Relaxed structures: Fm-3m Au(111) on P63/mmc BaAgSb(0001)

6 cells of Au(111) on 2 of BaAgSb(0001), with [1-21] along [2-1-10]; the film is strained by −3.8% and −3.8% in the plane and +5.1% along its normal. The learned potential PET-MAD placed the film on the substrate, for up to three pairs of terminations. DFT then relaxed up to 6 Å on each side of the interface, with the rest of the substrate held and the rest of the film rigid, and the same atoms of each slab alone.

The interface (Ag10Au30Ba10Sb10), relaxed in r2SCAN+rVV10:
60
Lattice="-2.422 4.1951 0 -7.2661 -4.1951 0 0 0 50.4" pbc="T T F"
Ba -0.118 -0.065 7.374
Ag -4.78 -2.76 9.2
Sb -7.265 -1.396 9.16
Sb -2.412 -1.391 9.4
Ag -2.467 1.372 9.441
Ba -7.244 -4.181 11.62
Ba -4.873 -0.014 11.566
Sb -4.844 -2.797 13.907
Ag -7.266 -1.398 13.907
Ag -2.422 -1.398 13.907
Sb -2.422 1.398 13.907
Ba -4.844 0 16.209
Ba 0 0 16.209
Ag -4.844 -2.797 18.511
Sb -7.266 -1.398 18.511
Sb -2.422 -1.398 18.511
Ag -2.422 1.398 18.511
Ba -4.844 0 20.813
Ba 0 0 20.813
Sb -4.844 -2.797 23.115
Ag -7.266 -1.398 23.115
Ag -2.422 -1.398 23.115
Sb -2.422 1.398 23.115
Ba -4.827 0.008 25.432
Ba -0.018 -0.011 25.479
Sb -7.266 -1.399 27.727
Ag -7.277 1.39 27.727
Sb -4.835 2.796 27.799
Ag -2.374 1.422 27.922
Ba -4.893 -0.051 30
Au -8.234 -0.782 32.718
Au -5.819 -2.172 32.773
Au -0.959 0.62 32.752
Au -3.378 2.015 32.752
Au -3.368 -0.78 32.863
Au -5.837 0.639 32.956
Au -6.674 -3.474 35.316
Au -1.815 -0.665 35.347
Au -1.823 2.126 35.306
Au -4.262 -2.055 35.38
Au -6.687 -0.678 35.361
Au -4.242 0.74 35.367
Au -7.598 -1.858 37.809
Au -5.176 -0.46 37.809
Au -7.598 0.939 37.809
Au -2.754 0.939 37.809
Au -5.176 2.337 37.809
Au -2.754 3.735 37.809
Au -5.982 -1.864 40.315
Au -8.404 -0.466 40.315
Au -3.56 -0.466 40.315
Au -5.982 0.932 40.315
Au -1.138 0.932 40.315
Au -3.56 2.331 40.315
Au -6.787 -3.262 42.885
Au -4.365 -1.863 42.885
Au -6.787 -0.465 42.885
Au -1.943 -0.465 42.885
Au -4.365 0.934 42.885
Au -1.943 2.332 42.885

The strained slab of Fm-3m Au(111) alone (Au30), relaxed in r2SCAN+rVV10:
30
Lattice="-2.422 4.1951 0 -7.2661 -4.1951 0 0 0 24" pbc="T T F"
Au -5.785 -2.2 7.04
Au -8.207 -0.801 7.039
Au -3.363 -0.801 7.042
Au -5.785 0.597 7.042
Au -0.941 0.597 7.039
Au -3.363 1.996 7.041
Au -6.596 -3.568 9.557
Au -4.174 -2.169 9.558
Au -6.596 -0.771 9.558
Au -1.752 -0.771 9.558
Au -4.174 0.628 9.558
Au -1.752 2.026 9.558
Au -7.438 -2.096 12.008
Au -5.016 -0.697 12.008
Au -7.438 0.701 12.008
Au -2.594 0.701 12.008
Au -5.016 2.099 12.008
Au -2.594 3.498 12.008
Au -5.821 -2.102 14.514
Au -8.243 -0.703 14.514
Au -3.399 -0.704 14.514
Au -5.821 0.695 14.514
Au -0.977 0.695 14.514
Au -3.399 2.093 14.514
Au -6.626 -3.499 17.083
Au -4.204 -2.101 17.083
Au -6.626 -0.703 17.083
Au -1.782 -0.703 17.083
Au -4.204 0.696 17.083
Au -1.782 2.094 17.083
